Relaxed structures from a DFT study of the etch step (*NH)2(*O)SiF + HCl(g) → (*NH)(*O)SiClF + *NH2 (HCl breaking the Si-N back bond) on amorphous Si2N2O with 1.7 NH2, 3.4 OH and 3.4 NH per nm²

They can include metastable forms, forms that only their symmetry keeps from distorting, and reference structures, such as a clean host or a free molecule. Many lattices were held, and may come from another functional. Learned potentials proposed many of the starting structures, and made any amorphous part.

A slab (1 Cl, 1 F, 24 H, 38 N, 17 O and 35 Si atoms), relaxed in r2SCAN+rVV10 with the first 43 atoms held:
116
Lattice="10.922 0 0 0.0679 10.7905 0 0 0 25" pbc="T T F"
H 0.708 9.594 6
H 10.115 7.177 6.79
N 0.896 10.101 6.853
H 7.609 5.787 6.981
H 4.85 7.588 7.139
H 3.106 3.447 7.18
H 0.412 4.178 7.151
H 6.426 8.573 7.28
H 3.903 5.499 7.486
H 7.761 3.693 7.649
O 9.733 1.228 7.785
H 4.053 0.94 7.923
N 7.094 8.241 7.956
Si 10.594 10.637 7.956
N 2.712 3.195 8.079
Si 4.576 6.609 8.206
Si 7.427 6.565 8.23
Si 10.137 7.73 8.165
N 9.49 9.339 8.226
N 7.232 0.273 8.261
Si 1.631 9.395 8.302
H 3.095 9.39 8.338
N 7.762 3.069 8.437
Si 1.142 3.917 8.402
H 6.286 0.528 8.525
Si 8.35 1.501 8.583
N 0.922 7.84 8.628
Si 3.59 1.934 8.909
Si 7.85 9.495 8.861
N 6.018 6.035 9.082
N 8.939 6.819 9.06
N 0.775 10.541 9.269
N 3.588 7.161 9.469
O 0.424 2.97 9.571
N 1.164 5.246 9.554
Si 1.85 6.815 9.665
O 4.874 2.335 9.835
O 2.588 1.441 10.069
Si 8.107 3.356 10.133
N 8.503 1.684 10.305
N 9.365 4.446 10.44
Si 9.002 6.091 10.548
Si 0.161 4.258 10.594
Si 1.457 0.442 10.605
N 7.643 9.659 10.609
Si 6.164 5.466 10.731
N 6.689 3.829 10.954
Si 3.835 7.176 11.187
Si 7.756 0.54 11.253
Si 5.565 2.569 11.287
O 10.338 6.594 11.304
N 2.101 7.252 11.347
O 2.448 10.038 11.269
N 7.526 6.307 11.39
O 4.798 5.893 11.498
N 0.416 1.045 11.874
N 6.261 1.114 11.968
O 4.392 8.373 12.136
Si 1.808 8.78 12.062
N 0.135 9.107 12.064
O 4.561 3.385 12.246
N 0.415 4.02 12.343
Si 7.947 9.215 12.323
N 8.791 10.73 12.528
Si 10.415 7.65 12.551
Si 10.456 10.612 12.667
Si 0.83 2.401 12.864
Si 7.992 6.424 13.038
N 8.82 7.921 12.966
N 2.443 2.221 13.31
N 6.627 9.338 13.422
Si 5.921 0.186 13.459
Si 3.685 3.349 13.573
Si 10.709 5.1 13.671
N 0.347 6.748 13.717
N 2.315 8.671 13.706
Si 3.991 8.976 13.658
N 4.306 10.681 13.739
N 8.971 5.165 13.774
O 3.164 4.809 14.072
O 10.933 2.161 14.293
N 6.855 6.466 14.282
O 10.722 10.484 14.285
Si 3.25 1.125 14.41
O 6.619 1.007 14.695
O 6.703 3.732 14.742
Si 6.448 8.113 14.72
N 4.381 2.403 14.815
Si 1.371 7.702 14.775
Si 7.645 5.042 14.983
N 4.775 8.22 14.954
Si 0.345 0.852 15.243
N 0.595 4.565 15.191
Si 6.008 2.377 15.342
H 0.451 3.559 15.32
Si 2.308 5.059 15.428
N 2.026 0.666 15.511
H 4.246 7.517 15.461
H 10.723 9.064 15.543
N 2.332 6.694 15.792
O 0.523 8.525 15.887
O 7.371 8.568 15.988
H 2.246 0.003 16.248
H 0.165 5.037 16.161
F 2.828 4.169 16.616
N 8.025 5.129 16.611
H 7.677 7.865 16.572
H 9.573 0.848 16.702
O 10.531 0.933 16.671
H 1.982 6.823 16.749
N 6.303 2.287 17.015
H 8.89 5.543 16.971
H 7.788 4.317 17.169
H 6.362 1.363 17.421
H 5.79 2.897 17.638
Cl 10.897 5.687 17.775

A slab (1 Cl, 1 F, 24 H, 38 N, 17 O and 35 Si atoms), relaxed in r2SCAN+rVV10 with the first 43 atoms held:
116
Lattice="10.922 0 0 0.0679 10.7905 0 0 0 25" pbc="T T F"
H 0.708 9.594 6
H 10.115 7.177 6.79
N 0.896 10.101 6.853
H 7.609 5.787 6.981
H 4.85 7.588 7.139
H 3.106 3.447 7.18
H 0.412 4.178 7.151
H 6.426 8.573 7.28
H 3.903 5.499 7.486
H 7.761 3.693 7.649
O 9.733 1.228 7.785
H 4.053 0.94 7.923
N 7.094 8.241 7.956
Si 10.594 10.637 7.956
N 2.712 3.195 8.079
Si 4.576 6.609 8.206
Si 7.427 6.565 8.23
Si 10.137 7.73 8.165
N 9.49 9.339 8.226
N 7.232 0.273 8.261
Si 1.631 9.395 8.302
H 3.095 9.39 8.338
N 7.762 3.069 8.437
Si 1.142 3.917 8.402
H 6.286 0.528 8.525
Si 8.35 1.501 8.583
N 0.922 7.84 8.628
Si 3.59 1.934 8.909
Si 7.85 9.495 8.861
N 6.018 6.035 9.082
N 8.939 6.819 9.06
N 0.775 10.541 9.269
N 3.588 7.161 9.469
O 0.424 2.97 9.571
N 1.164 5.246 9.554
Si 1.85 6.815 9.665
O 4.874 2.335 9.835
O 2.588 1.441 10.069
Si 8.107 3.356 10.133
N 8.503 1.684 10.305
N 9.365 4.446 10.44
Si 9.002 6.091 10.548
Si 0.161 4.258 10.594
Si 1.465 0.43 10.613
N 7.656 9.662 10.611
Si 6.156 5.46 10.716
N 6.688 3.829 10.952
Si 3.836 7.164 11.188
Si 7.775 0.539 11.258
Si 5.57 2.566 11.287
N 7.504 6.333 11.341
O 10.333 6.601 11.304
O 2.447 10.008 11.268
N 2.103 7.234 11.352
O 4.786 5.87 11.488
N 0.461 1.023 11.914
N 6.275 1.113 11.963
Si 1.804 8.754 12.072
N 0.138 9.082 12.109
O 4.405 8.348 12.152
O 4.585 3.364 12.28
N 0.389 4.008 12.347
Si 7.962 9.217 12.32
N 8.813 10.728 12.532
Si 10.41 7.617 12.583
Si 10.476 10.598 12.703
Si 0.84 2.417 12.888
Si 7.938 6.434 12.982
N 8.806 7.91 12.968
Si 5.921 0.186 13.442
N 2.454 2.29 13.369
N 6.631 9.341 13.41
Si 3.738 3.364 13.63
Si 10.638 5.04 13.718
N 8.887 5.158 13.67
N 0.333 6.692 13.739
N 2.33 8.617 13.719
Si 3.995 8.99 13.651
N 4.293 10.702 13.695
O 3.417 4.854 14.212
N 6.778 6.461 14.208
O 10.923 2.127 14.285
O 10.718 10.443 14.334
Si 3.256 1.136 14.412
O 6.637 0.989 14.684
Si 6.46 8.112 14.705
O 6.723 3.734 14.849
Si 1.405 7.595 14.762
N 4.413 2.381 14.858
Si 7.634 5.08 14.915
N 4.805 8.327 14.985
Si 0.352 0.849 15.243
N 0.154 4.55 15.285
Si 6.043 2.342 15.375
N 2.035 0.628 15.496
H 0.182 3.607 15.623
H 4.288 7.764 15.643
H 10.825 9.013 15.551
Si 3.354 5.298 15.763
H 0.669 5.196 15.859
N 2.38 6.668 15.857
O 0.567 8.408 15.913
O 7.398 8.422 16.003
H 2.311 10.659 16.136
F 4.83 5.595 16.293
H 7.835 7.627 16.354
H 9.245 5.281 16.53
N 8.238 5.415 16.477
H 9.59 0.896 16.701
O 10.552 0.954 16.687
H 2.154 6.958 16.804
N 6.362 2.193 17.042
Cl 2.718 3.925 17.14
H 7.796 4.955 17.263
H 6.319 1.261 17.431
H 5.929 2.849 17.677

A slab (1 Cl, 1 F, 24 H, 38 N, 17 O and 35 Si atoms), relaxed in r2SCAN+rVV10 with the first 43 atoms held:
116
Lattice="10.922 0 0 0.0679 10.7905 0 0 0 25" pbc="T T F"
H 0.708 9.594 6
H 10.115 7.177 6.79
N 0.896 10.101 6.853
H 7.609 5.787 6.981
H 4.85 7.588 7.139
H 3.106 3.447 7.18
H 0.412 4.178 7.151
H 6.426 8.573 7.28
H 3.903 5.499 7.486
H 7.761 3.693 7.649
O 9.733 1.228 7.785
H 4.053 0.94 7.923
N 7.094 8.241 7.956
Si 10.594 10.637 7.956
N 2.712 3.195 8.079
Si 4.576 6.609 8.206
Si 7.427 6.565 8.23
Si 10.137 7.73 8.165
N 9.49 9.339 8.226
N 7.232 0.273 8.261
Si 1.631 9.395 8.302
H 3.095 9.39 8.338
N 7.762 3.069 8.437
Si 1.142 3.917 8.402
H 6.286 0.528 8.525
Si 8.35 1.501 8.583
N 0.922 7.84 8.628
Si 3.59 1.934 8.909
Si 7.85 9.495 8.861
N 6.018 6.035 9.082
N 8.939 6.819 9.06
N 0.775 10.541 9.269
N 3.588 7.161 9.469
O 0.424 2.97 9.571
N 1.164 5.246 9.554
Si 1.85 6.815 9.665
O 4.874 2.335 9.835
O 2.588 1.441 10.069
Si 8.107 3.356 10.133
N 8.503 1.684 10.305
N 9.365 4.446 10.44
Si 9.002 6.091 10.548
Si 0.161 4.258 10.594
Si 1.458 0.442 10.605
N 7.655 9.657 10.612
Si 6.168 5.469 10.735
N 6.687 3.83 10.955
Si 3.839 7.176 11.182
Si 7.762 0.538 11.257
Si 5.561 2.571 11.293
O 10.344 6.613 11.277
N 2.105 7.254 11.347
O 2.457 10.038 11.261
N 7.528 6.312 11.404
O 4.8 5.894 11.502
N 0.433 1.038 11.883
N 6.263 1.11 11.968
O 4.397 8.38 12.121
Si 1.818 8.783 12.055
N 0.148 9.109 12.094
O 4.573 3.383 12.277
N 0.427 4.019 12.316
Si 7.958 9.206 12.325
Si 10.433 7.635 12.544
N 8.801 10.726 12.535
Si 10.465 10.618 12.677
Si 0.839 2.418 12.86
N 8.842 7.918 12.978
Si 8.015 6.419 13.053
N 2.451 2.225 13.322
N 6.631 9.325 13.416
Si 5.93 0.176 13.457
Si 3.691 3.358 13.608
Si 4.013 8.97 13.648
Si 10.736 5.051 13.704
N 0.377 6.719 13.689
N 2.332 8.668 13.703
N 8.99 5.146 13.752
N 4.313 10.675 13.752
O 10.883 2.157 14.241
O 3.194 4.801 14.16
N 6.923 6.473 14.345
O 10.722 10.492 14.322
Si 3.256 1.127 14.415
O 6.634 0.996 14.69
O 6.732 3.719 14.744
Si 1.414 7.641 14.719
Si 6.463 8.115 14.749
N 4.393 2.393 14.84
N 4.782 8.19 14.936
Si 7.703 5.01 14.983
N 0.61 4.54 15.142
Si 0.337 0.922 15.235
Si 6.029 2.367 15.338
H 10.952 9.271 15.266
H 4.264 7.448 15.398
N 2.013 0.698 15.516
Si 2.216 5.006 15.462
H 0.242 3.744 15.638
N 2.324 6.671 15.79
O 0.503 8.554 15.772
O 7.248 8.648 16.064
H 2.226 0.082 16.293
H 7.97 8.165 16.491
N 8.169 4.973 16.589
H 9.563 0.901 16.684
O 10.521 1.003 16.668
F 2.73 4.2 16.725
H 2.19 6.924 16.764
H 10.618 8.069 16.786
N 6.361 2.271 17.011
H 8.808 5.625 17.023
H 7.97 4.152 17.145
H 6.358 1.341 17.411
H 5.877 2.906 17.632
Cl 9.781 7.643 17.841

A slab (1 Cl, 1 F, 24 H, 38 N, 17 O and 35 Si atoms), relaxed in r2SCAN+rVV10 with the first 43 atoms held:
116
Lattice="10.922 0 0 0.0679 10.7905 0 0 0 25" pbc="T T F"
H 0.708 9.594 6
H 10.115 7.177 6.79
N 0.896 10.101 6.853
H 7.609 5.787 6.981
H 4.85 7.588 7.139
H 3.106 3.447 7.18
H 0.412 4.178 7.151
H 6.426 8.573 7.28
H 3.903 5.499 7.486
H 7.761 3.693 7.649
O 9.733 1.228 7.785
H 4.053 0.94 7.923
N 7.094 8.241 7.956
Si 10.594 10.637 7.956
N 2.712 3.195 8.079
Si 4.576 6.609 8.206
Si 7.427 6.565 8.23
Si 10.137 7.73 8.165
N 9.49 9.339 8.226
N 7.232 0.273 8.261
Si 1.631 9.395 8.302
H 3.095 9.39 8.338
N 7.762 3.069 8.437
Si 1.142 3.917 8.402
H 6.286 0.528 8.525
Si 8.35 1.501 8.583
N 0.922 7.84 8.628
Si 3.59 1.934 8.909
Si 7.85 9.495 8.861
N 6.018 6.035 9.082
N 8.939 6.819 9.06
N 0.775 10.541 9.269
N 3.588 7.161 9.469
O 0.424 2.97 9.571
N 1.164 5.246 9.554
Si 1.85 6.815 9.665
O 4.874 2.335 9.835
O 2.588 1.441 10.069
Si 8.107 3.356 10.133
N 8.503 1.684 10.305
N 9.365 4.446 10.44
Si 9.002 6.091 10.548
Si 0.161 4.258 10.594
Si 1.457 0.443 10.606
N 7.654 9.655 10.612
Si 6.168 5.469 10.734
N 6.688 3.83 10.954
Si 3.839 7.175 11.181
Si 7.762 0.537 11.255
Si 5.563 2.57 11.293
O 10.344 6.614 11.277
N 2.105 7.256 11.347
O 2.456 10.038 11.262
N 7.528 6.313 11.401
O 4.799 5.893 11.502
N 0.435 1.038 11.89
N 6.263 1.108 11.964
O 4.399 8.381 12.117
Si 1.818 8.784 12.055
N 0.148 9.111 12.098
O 4.577 3.384 12.278
N 0.426 4.018 12.318
Si 7.958 9.205 12.325
Si 10.432 7.636 12.543
N 8.799 10.725 12.532
Si 10.462 10.619 12.684
Si 0.843 2.418 12.864
Si 8.013 6.419 13.05
N 8.841 7.918 12.979
N 2.456 2.231 13.322
N 6.634 9.32 13.421
Si 5.939 0.175 13.457
Si 3.695 3.363 13.609
Si 4.017 8.97 13.643
N 8.99 5.148 13.748
Si 10.733 5.055 13.7
N 0.376 6.722 13.688
N 2.334 8.669 13.703
N 4.321 10.674 13.745
O 3.194 4.803 14.165
O 10.903 2.154 14.256
N 6.916 6.465 14.336
O 10.707 10.491 14.331
Si 3.267 1.126 14.402
O 6.64 1.002 14.681
O 6.729 3.71 14.714
Si 1.413 7.644 14.718
N 4.39 2.397 14.844
Si 6.458 8.104 14.751
N 4.777 8.189 14.934
Si 7.698 4.997 14.972
N 0.603 4.545 15.14
Si 0.346 0.908 15.235
Si 6.029 2.365 15.335
H 10.932 9.26 15.28
H 4.257 7.448 15.394
N 2.029 0.661 15.496
Si 2.208 5.007 15.461
H 0.224 3.747 15.625
N 2.32 6.671 15.793
O 0.506 8.555 15.778
O 7.216 8.609 16.091
H 2.305 10.705 16.152
H 7.991 8.171 16.465
O 10.46 0.974 16.635
N 8.176 4.932 16.571
F 2.709 4.194 16.729
H 2.173 6.921 16.766
H 10.63 8.043 16.809
N 6.313 2.289 17.015
H 8.784 5.592 17.034
H 7.846 4.169 17.148
H 0.028 1.167 17.436
H 6.64 1.405 17.38
H 5.641 2.708 17.643
Cl 9.821 7.595 17.866

A slab (1 Cl, 1 F, 24 H, 38 N, 17 O and 35 Si atoms), relaxed in r2SCAN+rVV10 with the first 43 atoms held:
116
Lattice="10.922 0 0 0.0679 10.7905 0 0 0 25" pbc="T T F"
H 0.708 9.594 6
H 10.115 7.177 6.79
N 0.896 10.101 6.853
H 7.609 5.787 6.981
H 4.85 7.588 7.139
H 3.106 3.447 7.18
H 0.412 4.178 7.151
H 6.426 8.573 7.28
H 3.903 5.499 7.486
H 7.761 3.693 7.649
O 9.733 1.228 7.785
H 4.053 0.94 7.923
N 7.094 8.241 7.956
Si 10.594 10.637 7.956
N 2.712 3.195 8.079
Si 4.576 6.609 8.206
Si 7.427 6.565 8.23
Si 10.137 7.73 8.165
N 9.49 9.339 8.226
N 7.232 0.273 8.261
Si 1.631 9.395 8.302
H 3.095 9.39 8.338
N 7.762 3.069 8.437
Si 1.142 3.917 8.402
H 6.286 0.528 8.525
Si 8.35 1.501 8.583
N 0.922 7.84 8.628
Si 3.59 1.934 8.909
Si 7.85 9.495 8.861
N 6.018 6.035 9.082
N 8.939 6.819 9.06
N 0.775 10.541 9.269
N 3.588 7.161 9.469
O 0.424 2.97 9.571
N 1.164 5.246 9.554
Si 1.85 6.815 9.665
O 4.874 2.335 9.835
O 2.588 1.441 10.069
Si 8.107 3.356 10.133
N 8.503 1.684 10.305
N 9.365 4.446 10.44
Si 9.002 6.091 10.548
Si 0.161 4.258 10.594
Si 1.458 0.44 10.607
N 7.652 9.656 10.608
Si 6.165 5.467 10.731
N 6.689 3.83 10.955
Si 3.833 7.173 11.188
Si 7.761 0.538 11.255
Si 5.564 2.57 11.289
O 10.336 6.612 11.289
N 2.101 7.254 11.347
O 2.451 10.034 11.267
N 7.527 6.313 11.393
O 4.798 5.892 11.5
N 0.429 1.04 11.885
N 6.26 1.109 11.964
O 4.385 8.367 12.145
Si 1.81 8.78 12.065
N 0.139 9.108 12.087
O 4.571 3.379 12.266
N 0.418 4.02 12.329
Si 7.954 9.205 12.315
N 8.795 10.724 12.531
Si 10.426 7.638 12.554
Si 10.46 10.615 12.679
Si 0.836 2.415 12.861
Si 8.006 6.418 13.039
N 8.83 7.92 12.986
N 2.448 2.228 13.325
Si 5.919 0.171 13.447
N 6.622 9.321 13.398
Si 3.695 3.354 13.597
Si 10.727 5.073 13.71
N 0.365 6.73 13.701
N 2.311 8.673 13.715
Si 3.987 8.971 13.665
N 4.305 10.674 13.745
N 8.976 5.159 13.771
O 3.199 4.807 14.119
O 10.907 2.164 14.266
N 6.87 6.466 14.289
O 10.708 10.494 14.315
Si 3.254 1.125 14.414
O 6.627 0.978 14.688
O 6.749 3.698 14.726
Si 6.439 8.109 14.713
N 4.397 2.391 14.829
Si 1.372 7.677 14.766
Si 7.65 5.034 14.972
N 4.773 8.217 14.967
Si 0.34 0.895 15.238
N 0.602 4.568 15.178
Si 6.033 2.358 15.331
H 0.396 3.612 15.442
Si 2.25 5.034 15.433
H 4.252 7.478 15.433
H 10.874 9.192 15.407
N 2.018 0.677 15.513
N 2.338 6.685 15.784
O 0.467 8.495 15.85
H 8.23 8.504 16.001
O 7.27 8.559 16.047
H 2.229 0.015 16.254
N 7.997 5.091 16.611
H 9.562 1.007 16.679
O 10.525 0.998 16.67
F 2.774 4.186 16.662
H 2.134 6.892 16.759
H 0.045 5.265 16.865
N 6.379 2.274 17.001
H 7.996 4.231 17.142
H 8.554 5.807 17.052
H 6.307 1.359 17.426
H 5.95 2.96 17.608
Cl 10.909 5.681 18.119

A slab (1 Cl, 1 F, 24 H, 38 N, 17 O and 35 Si atoms), relaxed in r2SCAN+rVV10 with the first 43 atoms held:
116
Lattice="10.922 0 0 0.0679 10.7905 0 0 0 25" pbc="T T F"
H 0.708 9.594 6
H 10.115 7.177 6.79
N 0.896 10.101 6.853
H 7.609 5.787 6.981
H 4.85 7.588 7.139
H 3.106 3.447 7.18
H 0.412 4.178 7.151
H 6.426 8.573 7.28
H 3.903 5.499 7.486
H 7.761 3.693 7.649
O 9.733 1.228 7.785
H 4.053 0.94 7.923
N 7.094 8.241 7.956
Si 10.594 10.637 7.956
N 2.712 3.195 8.079
Si 4.576 6.609 8.206
Si 7.427 6.565 8.23
Si 10.137 7.73 8.165
N 9.49 9.339 8.226
N 7.232 0.273 8.261
Si 1.631 9.395 8.302
H 3.095 9.39 8.338
N 7.762 3.069 8.437
Si 1.142 3.917 8.402
H 6.286 0.528 8.525
Si 8.35 1.501 8.583
N 0.922 7.84 8.628
Si 3.59 1.934 8.909
Si 7.85 9.495 8.861
N 6.018 6.035 9.082
N 8.939 6.819 9.06
N 0.775 10.541 9.269
N 3.588 7.161 9.469
O 0.424 2.97 9.571
N 1.164 5.246 9.554
Si 1.85 6.815 9.665
O 4.874 2.335 9.835
O 2.588 1.441 10.069
Si 8.107 3.356 10.133
N 8.503 1.684 10.305
N 9.365 4.446 10.44
Si 9.002 6.091 10.548
Si 0.161 4.258 10.594
Si 1.457 0.442 10.605
N 7.648 9.659 10.612
Si 6.164 5.467 10.73
N 6.688 3.829 10.955
Si 3.835 7.177 11.187
Si 7.76 0.54 11.255
Si 5.565 2.569 11.288
O 10.339 6.6 11.295
N 2.102 7.253 11.348
O 2.451 10.037 11.265
N 7.526 6.309 11.39
O 4.799 5.895 11.5
N 0.426 1.042 11.88
N 6.263 1.114 11.97
O 4.388 8.378 12.137
Si 1.805 8.782 12.058
N 0.133 9.106 12.06
O 4.57 3.378 12.261
N 0.411 4.019 12.335
Si 7.955 9.215 12.323
Si 10.421 7.643 12.547
N 8.796 10.731 12.532
Si 10.462 10.61 12.67
Si 0.828 2.41 12.868
Si 8 6.423 13.034
N 8.825 7.92 12.97
N 2.442 2.23 13.326
N 6.633 9.34 13.423
Si 5.923 0.187 13.46
Si 3.689 3.356 13.588
Si 10.728 5.083 13.709
N 0.356 6.745 13.71
N 2.304 8.685 13.709
Si 3.982 8.981 13.656
N 4.308 10.683 13.75
N 8.975 5.167 13.778
O 3.198 4.816 14.095
O 10.909 2.146 14.278
N 6.856 6.466 14.277
O 10.729 10.463 14.293
Si 3.249 1.13 14.416
O 6.625 1.006 14.699
Si 6.438 8.113 14.705
N 4.386 2.403 14.83
O 6.728 3.73 14.791
Si 1.369 7.694 14.769
N 4.766 8.211 14.946
Si 7.655 5.054 14.975
Si 0.34 0.854 15.232
N 0.611 4.568 15.176
Si 6.012 2.371 15.354
H 0.429 3.594 15.398
Si 2.263 5.045 15.415
H 4.241 7.466 15.399
N 2.021 0.67 15.516
H 10.75 9.076 15.535
N 2.348 6.692 15.77
O 0.5 8.484 15.901
O 7.35 8.565 15.989
H 2.302 10.778 16.237
F 2.798 4.199 16.642
N 8.034 5.193 16.612
H 7.551 7.861 16.615
H 9.555 0.828 16.658
O 10.513 0.928 16.661
H 2.142 6.892 16.747
H 0.125 5.171 16.825
H 8.833 5.721 16.939
N 6.314 2.273 17.032
H 7.9 4.374 17.193
H 6.326 1.343 17.43
H 5.799 2.892 17.643
Cl 0.037 5.558 18.1

A slab (1 Cl, 1 F, 24 H, 38 N, 17 O and 35 Si atoms), relaxed in r2SCAN+rVV10 with the first 43 atoms held:
116
Lattice="10.922 0 0 0.0679 10.7905 0 0 0 25" pbc="T T F"
H 0.708 9.594 6
H 10.115 7.177 6.79
N 0.896 10.101 6.853
H 7.609 5.787 6.981
H 4.85 7.588 7.139
H 3.106 3.447 7.18
H 0.412 4.178 7.151
H 6.426 8.573 7.28
H 3.903 5.499 7.486
H 7.761 3.693 7.649
O 9.733 1.228 7.785
H 4.053 0.94 7.923
N 7.094 8.241 7.956
Si 10.594 10.637 7.956
N 2.712 3.195 8.079
Si 4.576 6.609 8.206
Si 7.427 6.565 8.23
Si 10.137 7.73 8.165
N 9.49 9.339 8.226
N 7.232 0.273 8.261
Si 1.631 9.395 8.302
H 3.095 9.39 8.338
N 7.762 3.069 8.437
Si 1.142 3.917 8.402
H 6.286 0.528 8.525
Si 8.35 1.501 8.583
N 0.922 7.84 8.628
Si 3.59 1.934 8.909
Si 7.85 9.495 8.861
N 6.018 6.035 9.082
N 8.939 6.819 9.06
N 0.775 10.541 9.269
N 3.588 7.161 9.469
O 0.424 2.97 9.571
N 1.164 5.246 9.554
Si 1.85 6.815 9.665
O 4.874 2.335 9.835
O 2.588 1.441 10.069
Si 8.107 3.356 10.133
N 8.503 1.684 10.305
N 9.365 4.446 10.44
Si 9.002 6.091 10.548
Si 0.161 4.258 10.594
Si 1.466 0.428 10.612
N 7.656 9.668 10.609
Si 6.159 5.463 10.72
N 6.689 3.831 10.952
Si 3.834 7.162 11.187
Si 7.774 0.544 11.263
Si 5.567 2.573 11.288
O 10.335 6.605 11.298
O 2.449 10.009 11.269
N 7.507 6.332 11.356
N 2.102 7.235 11.35
O 4.79 5.873 11.491
N 0.457 1.021 11.907
N 6.276 1.124 11.977
Si 1.806 8.755 12.074
N 0.141 9.087 12.109
O 4.403 8.344 12.151
O 4.577 3.375 12.272
N 0.4 4.005 12.338
Si 7.965 9.214 12.307
N 8.811 10.727 12.536
Si 10.416 7.619 12.579
Si 10.476 10.6 12.704
Si 0.846 2.413 12.877
Si 7.961 6.432 12.999
N 8.814 7.916 12.965
Si 5.911 0.175 13.437
N 2.459 2.268 13.353
N 6.625 9.334 13.385
Si 3.726 3.36 13.621
Si 10.655 5.036 13.705
N 8.905 5.156 13.677
N 0.338 6.691 13.729
N 2.327 8.612 13.721
Si 3.99 8.975 13.653
N 4.29 10.684 13.695
O 3.361 4.833 14.202
O 10.926 2.129 14.27
N 6.828 6.474 14.257
O 10.711 10.453 14.34
Si 3.26 1.127 14.402
O 6.612 0.93 14.728
Si 6.461 8.119 14.687
N 4.428 2.373 14.835
O 6.814 3.668 14.762
Si 1.404 7.583 14.767
Si 7.644 5.061 14.935
N 4.807 8.307 14.984
Si 0.36 0.863 15.238
N 0.308 4.524 15.228
Si 6.061 2.344 15.349
N 2.04 0.62 15.488
H 10.829 9.02 15.513
H 0.064 3.625 15.603
H 4.298 7.675 15.587
Si 3.266 5.25 15.765
H 0.195 5.239 15.935
N 2.387 6.681 15.861
O 0.549 8.406 15.899
O 7.445 8.466 15.955
H 2.306 10.629 16.106
H 7.51 9.407 16.152
F 4.764 5.51 16.262
N 8.049 5.262 16.556
O 10.553 0.997 16.679
H 9.593 1.066 16.673
H 2.159 6.967 16.809
H 8.358 6.16 16.899
N 6.406 2.306 17.022
Cl 2.661 3.891 17.165
H 8.285 4.492 17.16
H 6.068 1.512 17.55
H 6.181 3.155 17.529

A slab (1 Cl, 1 F, 24 H, 38 N, 17 O and 35 Si atoms), relaxed in r2SCAN+rVV10 with the first 43 atoms held:
116
Lattice="10.922 0 0 0.0679 10.7905 0 0 0 25" pbc="T T F"
H 0.708 9.594 6
H 10.115 7.177 6.79
N 0.896 10.101 6.853
H 7.609 5.787 6.981
H 4.85 7.588 7.139
H 3.106 3.447 7.18
H 0.412 4.178 7.151
H 6.426 8.573 7.28
H 3.903 5.499 7.486
H 7.761 3.693 7.649
O 9.733 1.228 7.785
H 4.053 0.94 7.923
N 7.094 8.241 7.956
Si 10.594 10.637 7.956
N 2.712 3.195 8.079
Si 4.576 6.609 8.206
Si 7.427 6.565 8.23
Si 10.137 7.73 8.165
N 9.49 9.339 8.226
N 7.232 0.273 8.261
Si 1.631 9.395 8.302
H 3.095 9.39 8.338
N 7.762 3.069 8.437
Si 1.142 3.917 8.402
H 6.286 0.528 8.525
Si 8.35 1.501 8.583
N 0.922 7.84 8.628
Si 3.59 1.934 8.909
Si 7.85 9.495 8.861
N 6.018 6.035 9.082
N 8.939 6.819 9.06
N 0.775 10.541 9.269
N 3.588 7.161 9.469
O 0.424 2.97 9.571
N 1.164 5.246 9.554
Si 1.85 6.815 9.665
O 4.874 2.335 9.835
O 2.588 1.441 10.069
Si 8.107 3.356 10.133
N 8.503 1.684 10.305
N 9.365 4.446 10.44
Si 9.002 6.091 10.548
Si 0.161 4.258 10.594
Si 1.465 0.429 10.613
N 7.653 9.668 10.607
Si 6.16 5.465 10.72
N 6.689 3.832 10.951
Si 3.835 7.163 11.186
Si 7.772 0.545 11.261
Si 5.568 2.575 11.287
O 10.335 6.603 11.299
O 2.449 10.011 11.272
N 7.508 6.333 11.355
N 2.103 7.236 11.351
O 4.79 5.874 11.491
N 0.453 1.02 11.908
N 6.277 1.126 11.976
O 4.406 8.346 12.149
Si 1.807 8.755 12.075
N 0.142 9.086 12.107
O 4.574 3.38 12.264
N 0.395 4.003 12.343
Si 7.963 9.215 12.306
N 8.809 10.727 12.532
Si 10.415 7.62 12.578
Si 10.472 10.597 12.701
Si 0.841 2.409 12.881
Si 7.957 6.436 12.999
N 8.813 7.918 12.964
N 2.458 2.266 13.34
Si 5.92 0.181 13.44
N 6.629 9.34 13.388
Si 3.718 3.364 13.608
Si 10.65 5.038 13.706
N 8.9 5.162 13.68
N 0.335 6.694 13.731
N 2.332 8.611 13.722
Si 3.996 8.976 13.651
N 4.299 10.686 13.69
O 3.338 4.832 14.193
O 0.016 2.117 14.285
N 6.818 6.477 14.25
O 10.7 10.44 14.338
Si 3.264 1.128 14.387
O 6.618 0.947 14.725
O 6.775 3.675 14.728
Si 6.465 8.123 14.687
N 4.414 2.383 14.829
Si 1.405 7.582 14.766
Si 7.631 5.05 14.924
N 4.809 8.308 14.986
Si 0.364 0.836 15.232
N 0.296 4.522 15.233
Si 6.044 2.351 15.345
N 2.051 0.592 15.468
H 10.816 9.004 15.535
H 10.904 3.63 15.577
H 4.3 7.665 15.576
Si 3.246 5.24 15.756
H 0.089 5.228 15.933
N 2.386 6.678 15.863
O 0.563 8.411 15.908
O 7.454 8.468 15.951
H 2.312 10.533 15.992
H 7.628 9.407 16.078
F 4.747 5.477 16.262
N 8.107 5.182 16.534
O 10.494 0.903 16.648
H 2.143 6.952 16.809
H 8.249 6.091 16.949
N 6.311 2.326 17.031
Cl 2.643 3.878 17.169
H 7.818 4.473 17.193
H 0.091 1.147 17.418
H 6.474 1.435 17.475
H 5.7 2.893 17.603
